Relaxed point defects in SbAsSe3 (Pnma)

Each is one defect in a periodic cell, named by the atoms that it adds and removes. Nearby atoms may have rearranged, and its site needn't be the most stable one. Unless it was free, the lattice is the bulk crystal's, which may come from another functional.

Br in place of one Se atom (As12BrSb12Se35, charge +1), relaxed in r2SCAN+rVV10:
60
Lattice="9.6193 0 0 0 11.6165 0 0 0 13.8664" pbc="T T T"
Se 8.108 6.761 0.302
Se 8.045 2.906 0.369
Se 8.042 10.626 0.383
As 3.253 3.089 0.694
As 3.276 10.453 0.671
As 3.449 6.767 0.8
Se 4.831 4.892 1.663
Se 4.832 8.723 1.651
Br 4.831 1.013 1.761
Sb 0.238 0.968 1.87
Sb 0.235 4.869 1.94
Sb 0.233 8.702 1.954
Se 1.913 2.941 2.874
Se 1.932 6.791 2.924
Se 1.908 10.641 2.874
Se 6.758 2.918 4.046
Se 6.75 6.787 4.022
Se 6.755 10.659 4.045
Sb 5.108 0.968 5.091
Sb 5.098 4.832 5.072
Sb 5.098 8.714 5.071
Se 0.032 1.016 5.272
Se 0.026 4.874 5.26
Se 0.028 8.763 5.266
As 8.217 2.888 6.179
As 8.206 6.756 6.156
As 8.218 10.631 6.182
Se 3.218 2.91 6.557
Se 3.208 6.772 6.569
Se 3.222 10.635 6.555
Se 6.421 0.975 7.347
Se 6.416 4.855 7.328
Se 6.418 8.711 7.328
As 1.409 0.988 7.695
As 1.429 4.85 7.701
As 1.424 8.745 7.706
Se 9.609 2.848 8.614
Se 9.603 6.736 8.589
Se 9.609 10.623 8.614
Sb 4.523 2.911 8.834
Sb 4.534 6.783 8.825
Sb 4.528 10.65 8.829
Se 2.883 0.956 9.854
Se 2.866 4.833 9.852
Se 2.871 8.702 9.857
Se 7.653 4.81 10.915
Se 7.656 8.72 10.917
Se 7.671 0.958 10.976
Sb 9.239 6.774 11.772
Sb 9.387 2.902 11.988
Sb 9.386 10.648 12.004
Se 4.797 2.894 12.16
Se 4.792 6.736 12.208
Se 4.802 10.587 12.178
As 6.24 0.996 13.015
As 6.223 4.855 13.091
As 6.231 8.711 13.105
Se 1.587 0.981 13.462
Se 1.656 4.81 13.534
Se 1.632 8.743 13.536

Br in place of one Se atom (As12BrSb12Se35, charge -1), loosely relaxed in r2SCAN+rVV10:
60
Lattice="9.6193 0 0 0 11.6165 0 0 0 13.8664" pbc="T T T"
Se 8.017 2.887 0.403
Se 8.057 6.743 0.386
Se 8.01 10.609 0.436
As 3.394 2.899 0.796
As 3.381 6.74 0.778
As 3.39 10.604 0.779
Se 4.824 1.003 1.669
Se 4.814 4.856 1.678
Se 4.803 8.737 1.674
Sb 0.257 4.842 1.876
Sb 0.24 8.695 1.916
Sb 0.244 0.958 1.994
Se 1.945 2.914 2.919
Se 1.926 6.766 2.914
Se 1.925 10.642 2.93
Se 6.756 6.84 3.942
Se 6.78 10.656 3.924
Se 6.724 2.924 3.977
Sb 5.152 0.953 4.903
Sb 5.189 8.728 5.019
Sb 5.07 4.865 5.099
Se 0.032 4.892 5.19
Se 0.109 8.726 5.229
Se 0.13 1.06 5.395
As 8.231 3.069 6.174
As 8.204 6.778 6.159
As 8.249 10.414 6.204
Se 3.318 2.896 6.488
Se 3.266 6.782 6.62
Se 3.194 10.747 6.654
Se 6.516 0.953 7.229
Se 6.524 4.921 7.266
Se 6.527 8.727 7.278
As 1.235 1.005 7.566
As 1.459 4.877 7.724
As 1.512 8.718 7.773
Se 9.512 2.952 8.536
Se 9.567 6.704 8.538
Se 9.52 10.542 8.511
Sb 4.728 2.647 8.667
Sb 4.515 11.339 8.803
Sb 4.333 6.775 9.055
Se 2.823 4.706 9.85
Se 2.75 8.661 9.947
Br 2.211 0.721 10.443
Se 7.725 0.926 10.982
Se 7.692 4.802 10.971
Se 7.696 8.684 10.982
Sb 9.377 2.869 12.016
Sb 9.356 6.762 11.955
Sb 9.411 10.647 12.065
Se 4.794 2.828 12.173
Se 4.769 6.704 12.222
Se 4.806 10.584 12.216
As 6.222 0.964 13.086
As 6.229 4.807 13.064
As 6.248 8.726 13.085
Se 1.593 4.831 13.475
Se 1.58 8.701 13.505
Se 1.479 0.952 13.576

Br in place of one Se atom (As12BrSb12Se35, atomic moments summing to 0.5 μB), loosely relaxed in r2SCAN+rVV10:
60
Lattice="9.6193 0 0 0 11.6165 0 0 0 13.8664" pbc="T T T"
Se 8.069 6.8 0.285
Se 8.048 2.906 0.379
Se 8.021 10.632 0.362
As 3.282 3.122 0.673
As 3.306 10.475 0.658
As 3.414 6.798 0.804
Se 4.835 8.707 1.648
Se 4.814 4.879 1.663
Br 4.889 0.894 1.754
Sb 0.226 1.009 1.854
Sb 0.174 4.897 1.898
Sb 0.224 8.743 1.947
Se 1.879 2.976 2.846
Se 1.919 6.809 2.914
Se 1.897 10.663 2.859
Se 6.749 2.915 4.032
Se 6.75 6.789 4.024
Se 6.759 10.649 4.062
Sb 5.105 0.966 5.088
Sb 5.104 4.829 5.061
Sb 5.093 8.713 5.07
Se 0.027 1.017 5.269
Se 0.025 4.877 5.254
Se 0.033 8.765 5.27
As 8.229 2.884 6.174
As 8.213 6.748 6.165
As 8.223 10.619 6.192
Se 3.237 2.909 6.562
Se 3.22 6.772 6.574
Se 3.238 10.635 6.567
Se 6.416 4.859 7.329
Se 6.412 8.715 7.336
Se 6.415 0.977 7.351
As 1.424 0.996 7.695
As 1.444 4.865 7.701
As 1.432 8.753 7.713
Se 9.615 2.849 8.604
Se 9.615 6.736 8.597
Se 0.006 10.622 8.625
Sb 4.541 2.916 8.848
Sb 4.547 6.785 8.837
Sb 4.541 10.661 8.857
Se 2.887 0.968 9.855
Se 2.868 4.837 9.851
Se 2.884 8.704 9.865
Se 7.659 4.791 10.924
Se 7.675 8.686 10.948
Se 7.676 0.932 10.98
Sb 9.298 6.706 11.813
Sb 9.387 2.873 12.002
Sb 9.418 10.615 12.024
Se 4.743 2.948 12.185
Se 4.785 6.738 12.2
Se 4.782 10.637 12.174
As 6.203 0.938 12.983
As 6.187 4.836 13.079
As 6.259 8.645 13.1
Se 1.586 0.979 13.453
Se 1.608 4.847 13.53
Se 1.629 8.746 13.539

Br in place of one Se atom (As12BrSb12Se35, charge +1), loosely relaxed in HSE06:
60
Lattice="9.6193 0 0 0 11.6165 0 0 0 13.8664" pbc="T T T"
Se 8.043 2.882 0.398
Se 8.055 6.755 0.409
Se 8.044 10.627 0.397
As 3.411 2.888 0.795
As 3.39 6.745 0.8
As 3.409 10.604 0.788
Se 4.807 0.997 1.679
Se 4.798 4.866 1.698
Se 4.796 8.733 1.696
Sb 0.29 4.831 1.843
Sb 0.291 8.705 1.842
Sb 0.308 0.959 1.862
Se 1.916 2.909 2.888
Se 1.911 6.777 2.883
Se 1.914 10.647 2.887
Se 6.757 2.931 4.06
Se 6.687 6.784 4.139
Se 6.734 10.637 4.056
Sb 5.127 0.969 4.957
Sb 5.061 4.841 5.049
Sb 5.034 8.724 5.034
Se 9.563 4.929 5.298
Se 9.56 8.714 5.303
Se 9.613 1.025 5.389
As 8.143 2.923 6.238
As 8.267 6.766 6.215
As 8.145 10.567 6.249
Se 3.175 2.869 6.528
Se 3.195 10.663 6.519
Se 3.262 6.761 6.579
Se 6.38 0.984 7.263
Se 6.318 8.792 7.336
Se 6.324 4.78 7.359
As 1.268 1.02 7.572
As 1.438 4.873 7.698
As 1.431 8.75 7.705
Se 9.596 2.9 8.574
Sb 4.636 2.985 8.635
Se 0.057 6.743 8.601
Sb 4.627 10.58 8.646
Se 9.584 10.568 8.569
Sb 4.439 6.776 8.908
Se 2.897 4.8 9.797
Se 2.9 8.745 9.797
Br 2.882 0.943 9.947
Se 7.703 0.948 11.025
Se 7.696 4.817 11.031
Se 7.69 8.691 11.035
Sb 9.339 2.888 12.04
Sb 9.328 6.766 12.041
Sb 9.334 10.644 12.035
Se 4.839 2.872 12.246
Se 4.824 6.724 12.237
Se 4.834 10.589 12.248
As 6.234 0.979 13.122
As 6.233 4.837 13.118
As 6.232 8.723 13.123
Se 1.59 0.968 13.504
Se 1.606 4.841 13.494
Se 1.611 8.714 13.496

Br in place of one Se atom (As12BrSb12Se35, charge -1), relaxed in HSE06:
60
Lattice="9.6193 0 0 0 11.6165 0 0 0 13.8664" pbc="T T T"
Se 8.028 2.875 0.388
Se 8.079 6.733 0.386
Se 8.004 10.601 0.436
As 3.39 2.904 0.817
As 3.372 6.726 0.781
As 3.383 10.596 0.798
Se 4.778 1.005 1.669
Se 4.755 4.845 1.7
Se 4.746 8.726 1.693
Sb 0.247 4.845 1.822
Sb 0.242 8.686 1.885
Sb 0.256 0.954 1.957
Se 1.927 2.902 2.86
Se 1.887 6.757 2.866
Se 1.901 10.639 2.886
Se 6.784 10.659 3.91
Se 6.686 2.936 3.995
Se 6.736 6.85 3.951
Sb 5.222 0.949 4.919
Sb 5.256 8.747 4.977
Se 0 4.898 5.153
Sb 5.078 4.872 5.153
Se 0.111 8.691 5.229
Se 0.139 1.153 5.374
As 8.253 6.742 6.143
As 8.247 3.095 6.191
As 8.28 10.327 6.263
Se 3.335 2.895 6.479
Se 3.317 6.807 6.667
Se 3.143 10.785 6.729
Se 6.517 0.963 7.223
Se 6.575 8.766 7.24
Se 6.541 4.953 7.267
As 1.26 1.036 7.481
As 1.459 4.894 7.735
As 1.551 8.726 7.77
Se 9.532 3.023 8.498
Se 9.577 6.707 8.495
Se 9.546 10.532 8.47
Sb 4.783 2.628 8.583
Sb 4.388 11.41 8.884
Sb 4.3 6.747 9.086
Se 2.782 4.718 9.822
Se 2.714 8.62 9.942
Br 2.236 0.606 10.436
Se 7.732 0.918 11.034
Se 7.692 4.808 11.021
Se 7.691 8.672 11.039
Sb 9.355 2.864 12.037
Sb 9.347 6.764 11.99
Sb 9.392 10.634 12.116
Se 4.845 2.832 12.167
Se 4.803 6.694 12.244
Se 4.844 10.577 12.248
As 6.224 4.792 13.05
As 6.225 0.974 13.093
As 6.258 8.736 13.098
Se 1.571 4.829 13.468
Se 1.56 8.702 13.513
Se 1.461 0.941 13.555

Br in place of one Se atom (As12BrSb12Se35, atomic moments summing to 0.5 μB), relaxed in HSE06:
60
Lattice="9.6193 0 0 0 11.6165 0 0 0 13.8664" pbc="T T T"
Se 8.058 2.872 0.382
Se 8.078 6.756 0.407
Se 8.052 10.634 0.385
As 3.413 2.884 0.793
As 3.396 6.737 0.781
As 3.408 10.6 0.772
Se 4.81 0.997 1.661
Se 4.789 4.878 1.696
Se 4.794 8.736 1.681
Sb 0.288 4.83 1.838
Sb 0.292 8.7 1.839
Sb 0.314 0.954 1.86
Se 1.918 2.905 2.885
Se 1.907 6.777 2.873
Se 1.934 10.643 2.866
Se 6.691 2.982 4.077
Se 6.725 10.663 4.076
Se 6.639 6.813 4.155
Sb 5.121 1.009 5.007
Sb 4.983 4.873 5.09
Sb 5.01 8.764 5.088
Se 9.531 4.892 5.282
Se 9.568 8.683 5.275
Se 0.028 0.846 5.399
As 8.186 3.073 6.201
As 8.228 6.849 6.167
As 8.197 10.611 6.198
Se 3.184 2.873 6.505
Se 3.176 10.666 6.542
Se 3.227 6.794 6.574
Se 6.364 0.963 7.294
Se 6.288 4.813 7.364
Se 6.298 8.733 7.366
As 1.221 0.849 7.563
As 1.376 4.794 7.738
As 1.445 8.63 7.754
Se 9.545 2.959 8.541
Sb 4.628 2.941 8.61
Se 0.018 6.75 8.614
Sb 4.66 10.559 8.613
Se 9.571 10.586 8.571
Sb 4.462 6.722 8.854
Se 2.883 4.77 9.775
Se 2.897 8.705 9.783
Br 2.881 0.952 9.964
Se 7.706 0.952 11.009
Se 7.696 4.825 11.031
Se 7.707 8.689 11.03
Sb 9.342 2.89 12.007
Sb 9.351 6.771 12.029
Sb 9.345 10.652 12.018
Se 4.845 2.882 12.237
Se 4.829 6.721 12.232
Se 4.848 10.58 12.219
As 6.24 0.986 13.112
As 6.238 4.846 13.11
As 6.236 8.738 13.115
Se 1.582 0.974 13.493
Se 1.599 4.836 13.484
Se 1.597 8.722 13.478

Ge in place of one Sb atom (As12GeSb11Se36, charge +1), loosely relaxed in r2SCAN+rVV10:
60
Lattice="9.6193 0 0 0 11.6165 0 0 0 13.8664" pbc="T T T"
Se 8.657 2.614 0.207
Se 7.92 10.599 0.341
Se 8.022 6.769 0.436
As 3.3 6.654 0.661
As 3.357 2.897 0.856
As 3.405 10.763 0.913
Se 4.812 8.939 1.628
Se 4.889 1.047 1.689
Se 4.795 4.786 1.65
Sb 0.308 4.767 1.94
Sb 0.269 8.698 1.882
Ge 0.36 0.911 2.574
Se 1.909 6.793 2.893
Se 1.978 2.884 3.03
Se 2.014 10.639 3.007
Se 6.715 2.918 3.991
Se 6.706 6.811 3.978
Se 6.779 10.663 4.037
Sb 5.039 4.855 5.04
Sb 5.117 8.727 4.982
Sb 5.065 0.972 5.058
Se 9.597 4.908 5.215
Se 0.032 0.999 5.311
Se 0.036 8.765 5.292
As 8.133 2.951 6.097
As 8.199 6.762 6.166
As 8.187 10.615 6.178
Se 3.226 2.89 6.529
Se 3.219 6.758 6.551
Se 3.188 10.661 6.568
Se 6.398 0.989 7.311
Se 6.423 4.832 7.267
Se 6.386 8.724 7.299
As 1.475 0.901 7.709
As 1.436 4.895 7.665
As 1.399 8.725 7.684
Se 9.574 2.867 8.511
Se 9.584 6.732 8.564
Se 0.02 10.582 8.632
Sb 4.535 2.896 8.805
Sb 4.514 6.769 8.843
Sb 4.562 10.632 8.809
Se 2.894 0.952 9.849
Se 2.837 4.83 9.81
Se 2.921 8.679 9.87
Se 7.667 0.96 10.839
Se 7.592 4.893 10.864
Se 7.735 8.705 10.982
Sb 9.322 2.973 11.342
Sb 9.357 6.835 12.049
Sb 9.352 10.696 12.002
Se 4.708 2.821 12.169
Se 4.807 6.533 12.232
Se 4.833 10.722 12.182
As 6.196 0.979 13.032
As 6.166 4.724 13.03
As 6.332 8.864 13.208
Se 1.577 8.726 13.46
Se 1.688 4.897 13.556
Se 0.978 1.204 13.706

Ge in place of one Sb atom (As12GeSb11Se36, charge +1), relaxed in HSE06:
60
Lattice="9.6193 0 0 0 11.6165 0 0 0 13.8664" pbc="T T T"
Se 8.667 2.646 0.152
Se 7.92 10.653 0.312
Se 8.087 6.767 0.5
As 3.384 6.41 0.586
As 3.345 2.827 1.007
As 3.392 10.897 0.973
Se 4.835 9.092 1.566
Se 4.77 4.688 1.706
Se 4.882 1.067 1.778
Sb 0.243 8.609 1.843
Sb 0.278 4.806 1.942
Ge 0.338 0.901 2.525
Se 1.798 6.773 2.897
Se 1.942 2.867 3.05
Se 2.012 10.633 2.968
Se 6.709 6.821 4.009
Se 6.66 2.914 4.064
Se 6.804 10.671 4.09
Sb 5.164 8.738 4.98
Sb 5.044 0.991 5.111
Sb 5.024 4.865 5.097
Se 9.522 4.881 5.199
Se 9.606 0.98 5.311
Se 0.021 8.797 5.32
As 8.124 2.972 6.12
As 8.195 6.759 6.154
As 8.194 10.631 6.16
Se 3.274 2.899 6.493
Se 3.235 6.76 6.575
Se 3.162 10.649 6.574
Se 6.353 0.99 7.343
Se 6.443 4.854 7.26
Se 6.355 8.716 7.275
As 1.488 0.862 7.701
As 1.435 4.908 7.681
As 1.391 8.72 7.687
Se 0.001 2.887 8.514
Se 9.596 6.713 8.547
Sb 4.557 2.885 8.75
Se 0.097 10.608 8.655
Sb 4.575 10.614 8.749
Sb 4.476 6.77 8.837
Se 2.951 0.959 9.778
Se 2.824 4.824 9.753
Se 2.929 8.679 9.84
Se 7.668 0.97 10.828
Se 7.547 4.882 10.862
Se 7.866 8.722 11.007
Sb 9.295 2.985 11.327
Sb 9.389 10.667 12.024
Se 4.717 2.792 12.088
Sb 9.397 6.916 12.141
Se 4.883 10.788 12.139
Se 4.786 6.39 12.295
As 6.235 1.039 12.893
As 6.204 4.583 12.903
As 6.268 9.06 13.3
Se 1.502 8.733 13.42
Se 1.693 4.841 13.601
Se 0.946 1.23 13.72

Ge in place of one Sb atom (As12GeSb11Se36, charge -1), relaxed in HSE06:
60
Lattice="9.6193 0 0 0 11.6165 0 0 0 13.8664" pbc="T T T"
Se 8.005 2.898 0.395
Se 8.015 6.767 0.373
Se 8.016 10.638 0.395
As 3.335 2.865 0.774
As 3.416 6.764 0.752
As 3.345 10.652 0.771
Se 4.794 4.88 1.639
Se 4.794 8.756 1.641
Se 4.771 1.007 1.651
Ge 0.32 0.966 1.823
Sb 0.325 4.807 1.872
Sb 0.32 8.75 1.877
Se 1.91 10.689 2.847
Se 1.909 2.886 2.851
Se 1.931 6.79 2.867
Se 6.74 2.912 4.065
Se 6.747 6.787 4.062
Se 6.741 10.663 4.064
Sb 5.116 0.967 5.063
Sb 5.118 4.838 5.056
Sb 5.118 8.715 5.057
Se 9.593 1.015 5.277
Se 9.596 4.876 5.281
Se 9.595 8.764 5.28
As 8.209 2.872 6.202
As 8.202 6.748 6.194
As 8.212 10.628 6.201
Se 3.224 2.9 6.547
Se 3.227 10.635 6.55
Se 3.224 6.767 6.56
Se 6.396 0.978 7.31
Se 6.398 4.861 7.303
Se 6.401 8.716 7.303
As 1.409 0.997 7.64
As 1.415 4.868 7.661
As 1.418 8.742 7.661
Se 0.03 2.856 8.575
Se 0.026 6.734 8.576
Se 0.029 10.611 8.573
Sb 4.499 2.904 8.8
Sb 4.505 6.779 8.805
Sb 4.498 10.654 8.804
Se 2.878 0.961 9.788
Se 2.875 4.83 9.796
Se 2.873 8.707 9.797
Se 7.717 0.956 11.009
Se 7.708 4.821 11.004
Se 7.707 8.707 10.999
Sb 9.294 6.777 12.008
Sb 9.345 2.886 12.077
Sb 9.347 10.668 12.068
Se 4.836 2.862 12.19
Se 4.825 6.741 12.219
Se 4.829 10.62 12.193
As 6.222 0.987 13.089
As 6.241 4.842 13.113
As 6.24 8.751 13.111
Se 1.57 0.978 13.499
Se 1.58 4.847 13.488
Se 1.58 8.727 13.496

Ge in place of one Sb atom (As12GeSb11Se36, atomic moments summing to 0.7 μB), relaxed in HSE06:
60
Lattice="9.6193 0 0 0 11.6165 0 0 0 13.8664" pbc="T T T"
Se 8.011 2.899 0.39
Se 8.01 6.764 0.372
Se 8.013 10.636 0.398
As 3.43 6.761 0.749
As 3.353 2.857 0.763
As 3.362 10.652 0.766
Se 4.793 4.874 1.646
Se 4.794 8.755 1.646
Se 4.769 1 1.664
Ge 0.313 0.946 1.827
Sb 0.314 4.793 1.873
Sb 0.32 8.734 1.878
Se 1.911 2.861 2.824
Se 1.919 10.679 2.828
Se 1.942 6.77 2.851
Se 6.735 2.91 4.062
Se 6.743 6.784 4.054
Se 6.737 10.659 4.06
Sb 5.123 0.967 5.077
Sb 5.127 4.838 5.069
Sb 5.129 8.715 5.069
Se 9.602 1.013 5.284
Se 9.602 4.876 5.287
Se 9.604 8.763 5.284
As 8.205 2.869 6.198
As 8.193 6.746 6.188
As 8.207 10.622 6.196
Se 3.22 2.9 6.532
Se 3.216 6.767 6.547
Se 3.22 10.632 6.536
Se 6.4 0.98 7.324
Se 6.404 4.863 7.315
Se 6.406 8.718 7.315
As 1.413 1.002 7.647
As 1.421 4.874 7.667
As 1.423 8.745 7.668
Se 0.022 2.858 8.574
Se 0.018 6.734 8.574
Se 0.022 10.614 8.572
Sb 4.493 2.905 8.783
Sb 4.497 6.779 8.79
Sb 4.491 10.654 8.789
Se 2.888 0.966 9.794
Se 2.882 4.833 9.802
Se 2.879 8.71 9.802
Se 7.705 0.972 11.028
Se 7.69 4.841 11.018
Se 7.695 8.726 11.013
Sb 9.294 6.788 12.009
Sb 9.352 2.904 12.069
Sb 9.35 10.675 12.071
Se 4.833 2.868 12.181
Se 4.832 6.744 12.212
Se 4.831 10.623 12.185
As 6.207 0.989 13.087
As 6.232 4.843 13.12
As 6.235 8.756 13.116
Se 1.569 0.984 13.512
Se 1.581 4.848 13.492
Se 1.582 8.732 13.493

Si in place of one Sb atom (As12Sb11Se36Si, charge -1), relaxed in r2SCAN+rVV10:
60
Lattice="9.6193 0 0 0 11.6165 0 0 0 13.8664" pbc="T T T"
Se 8.007 2.883 0.398
Se 8.017 6.77 0.381
Se 8.027 10.663 0.403
As 3.362 2.866 0.778
As 3.42 6.763 0.757
As 3.375 10.654 0.766
Se 4.827 1.007 1.663
Se 4.825 4.875 1.668
Se 4.823 8.763 1.671
Si 0.4 0.961 1.833
Sb 0.265 4.798 1.89
Sb 0.265 8.755 1.89
Se 1.878 10.761 2.844
Se 1.878 2.816 2.851
Se 1.931 6.789 2.901
Se 6.75 2.914 4.016
Se 6.756 6.787 4.01
Se 6.749 10.662 4.017
Sb 5.099 0.966 5.029
Sb 5.101 4.834 5.025
Sb 5.101 8.713 5.027
Se 0.017 1.014 5.259
Se 0.025 4.874 5.268
Se 0.024 8.767 5.266
As 8.213 2.874 6.186
As 8.208 6.751 6.176
As 8.217 10.63 6.186
Se 3.221 2.904 6.539
Se 3.224 10.641 6.538
Se 3.225 6.772 6.561
Se 6.396 0.974 7.317
Se 6.403 4.858 7.31
Se 6.406 8.711 7.31
As 1.399 0.997 7.647
As 1.418 4.865 7.677
As 1.421 8.741 7.677
Se 9.606 2.858 8.588
Se 9.605 6.735 8.588
Se 9.606 10.61 8.587
Sb 4.519 2.907 8.833
Sb 4.527 6.782 8.846
Sb 4.515 10.658 8.833
Se 2.877 0.961 9.838
Se 2.865 8.706 9.849
Se 2.869 4.83 9.851
Se 7.693 0.955 10.967
Se 7.685 4.825 10.969
Se 7.685 8.699 10.964
Sb 9.356 2.891 12.041
Sb 9.327 6.775 11.979
Sb 9.358 10.666 12.036
Se 4.795 2.862 12.182
Se 4.794 6.745 12.213
Se 4.788 10.619 12.185
As 6.206 0.985 13.087
As 6.237 4.825 13.123
As 6.238 8.76 13.119
Se 1.556 0.975 13.544
Se 1.589 4.841 13.492
Se 1.592 8.725 13.493

Si in place of one Sb atom (As12Sb11Se36Si, charge +1), loosely relaxed in r2SCAN+rVV10:
60
Lattice="9.6193 0 0 0 11.6165 0 0 0 13.8664" pbc="T T T"
Se 8.015 10.594 0.266
Se 8.021 6.794 0.361
Se 8.415 2.449 0.655
As 3.536 2.944 0.68
As 3.408 10.677 0.674
As 3.336 6.817 0.83
Si 0.74 1.283 1.311
Se 4.833 1.03 1.664
Se 4.806 4.876 1.723
Sb 0.091 8.807 1.732
Se 4.754 8.787 1.717
Sb 0.249 4.888 1.918
Se 1.329 11.099 2.636
Se 1.738 2.812 2.764
Se 1.88 6.854 2.896
Se 6.759 6.785 4.035
Se 6.762 2.907 4.101
Se 6.753 10.662 4.062
Sb 5.081 0.958 5.095
Sb 5.109 4.841 5.093
Sb 5.117 8.705 5.063
Se 9.617 1.034 5.347
Se 0.028 4.868 5.297
Se 0.051 8.777 5.305
As 8.201 2.888 6.245
As 8.227 6.757 6.199
As 8.213 10.622 6.223
Se 3.19 2.9 6.575
Se 3.177 6.765 6.6
Se 3.192 10.633 6.572
Se 6.397 8.695 7.343
Se 6.375 0.971 7.365
Se 6.399 4.876 7.365
As 1.39 0.992 7.711
As 1.424 4.87 7.738
As 1.405 8.711 7.722
Se 9.583 6.735 8.628
Se 9.587 10.597 8.639
Se 9.611 2.856 8.695
Sb 4.519 2.907 8.829
Sb 4.522 10.629 8.827
Sb 4.521 6.774 8.854
Se 2.918 0.944 9.863
Se 2.856 4.827 9.883
Se 2.876 8.69 9.904
Se 7.637 0.956 10.948
Se 7.703 4.756 11.043
Se 7.596 8.649 10.954
Sb 9.292 10.581 11.795
Sb 9.427 2.847 11.901
Sb 9.397 6.72 11.964
Se 4.82 6.608 12.238
Se 4.842 2.865 12.251
Se 4.779 10.623 12.272
As 6.228 0.91 13.122
Se 1.799 0.956 13.196
As 6.214 4.888 13.175
As 6.299 8.716 13.17
Se 1.606 8.732 13.443
Se 1.534 4.88 13.462

Si in place of one Sb atom (As12Sb11Se36Si, atomic moments summing to 0.6 μB), loosely relaxed in r2SCAN+rVV10:
60
Lattice="9.6193 0 0 0 11.6165 0 0 0 13.8664" pbc="T T T"
Se 8.176 2.761 0.438
Se 8.022 6.771 0.395
Se 8.165 10.765 0.435
As 3.374 2.876 0.76
As 3.376 10.651 0.751
As 3.341 6.769 0.857
Si 0.417 0.977 1.432
Se 4.807 1.003 1.676
Se 4.757 4.847 1.734
Se 4.762 8.78 1.724
Sb 0.195 4.806 1.867
Sb 0.194 8.762 1.866
Se 1.658 2.69 2.736
Se 1.674 10.887 2.725
Se 1.888 6.796 2.925
Se 6.754 6.782 4.033
Se 6.749 2.906 4.057
Se 6.752 10.661 4.058
Sb 5.087 0.963 5.084
Sb 5.105 4.831 5.066
Sb 5.109 8.706 5.06
Se 0.003 1.006 5.3
Se 0.032 4.866 5.3
Se 0.034 8.771 5.298
As 8.21 2.872 6.226
As 8.218 6.748 6.205
As 8.213 10.627 6.22
Se 3.203 2.901 6.575
Se 3.197 6.768 6.587
Se 3.199 10.636 6.57
Se 6.406 4.86 7.346
Se 6.403 8.699 7.344
Se 6.39 0.971 7.355
As 1.386 0.987 7.681
As 1.406 4.872 7.706
As 1.406 8.726 7.711
Se 9.595 2.86 8.625
Se 9.583 6.732 8.62
Se 9.597 10.602 8.631
Sb 4.528 6.779 8.845
Sb 4.513 10.643 8.845
Sb 4.509 2.91 8.856
Se 2.887 0.955 9.86
Se 2.865 4.831 9.884
Se 2.868 8.695 9.887
Se 7.668 0.961 10.969
Se 7.638 4.832 11.01
Se 7.65 8.703 10.996
Sb 9.351 2.914 11.933
Sb 9.361 10.647 11.944
Sb 9.353 6.775 12.001
Se 4.803 2.873 12.241
Se 4.813 10.602 12.224
Se 4.817 6.731 12.257
As 6.219 0.985 13.128
As 6.231 8.733 13.143
As 6.218 4.87 13.165
Se 1.66 0.975 13.325
Se 1.571 4.863 13.489
Se 1.573 8.707 13.481

Si in place of one Sb atom (As12Sb11Se36Si, charge +1), relaxed in HSE06:
60
Lattice="9.6193 0 0 0 11.6165 0 0 0 13.8664" pbc="T T T"
Se 8.008 10.515 0.226
Se 8.013 6.841 0.336
Se 8.445 2.397 0.647
As 3.605 2.932 0.64
As 3.451 10.655 0.619
As 3.388 6.821 0.862
Si 0.785 1.305 1.318
Se 4.814 1.075 1.656
Se 4.835 4.884 1.697
Se 4.776 8.713 1.7
Sb 0.138 8.931 1.658
Sb 0.307 4.9 1.979
Se 1.199 11.156 2.689
Se 1.742 2.837 2.769
Se 1.918 6.81 2.865
Se 6.729 2.915 4.141
Se 6.736 6.802 4.075
Se 6.699 10.665 4.104
Sb 5.074 0.969 5.127
Sb 5.126 4.857 5.095
Sb 5.098 8.719 5.096
Se 9.576 4.879 5.293
Se 9.603 8.785 5.326
Se 9.544 1.051 5.38
As 8.189 6.751 6.191
As 8.184 10.621 6.232
As 8.165 2.901 6.258
Se 3.168 2.907 6.562
Se 3.152 6.766 6.591
Se 3.194 10.631 6.557
Se 6.36 8.705 7.347
Se 6.339 0.997 7.369
Se 6.362 4.899 7.352
As 1.375 1.037 7.707
As 1.421 4.894 7.749
As 1.395 8.715 7.723
Se 9.606 6.748 8.62
Se 9.6 10.607 8.616
Se 0.01 2.862 8.674
Sb 4.479 2.9 8.776
Sb 4.487 6.784 8.801
Sb 4.483 10.647 8.784
Se 2.905 0.964 9.816
Se 2.847 4.837 9.83
Se 2.88 8.708 9.852
Se 7.588 8.638 10.943
Se 7.621 0.938 10.982
Se 7.809 4.695 11.127
Sb 9.234 10.551 11.737
Sb 9.469 2.799 12.035
Sb 9.449 6.663 12.019
Se 4.914 6.523 12.219
Se 4.913 2.855 12.284
Se 4.753 10.664 12.327
As 6.236 0.896 13.1
As 6.388 8.607 13.142
Se 1.842 0.925 13.226
As 6.295 4.879 13.215
Se 1.437 4.87 13.449
Se 1.646 8.772 13.429
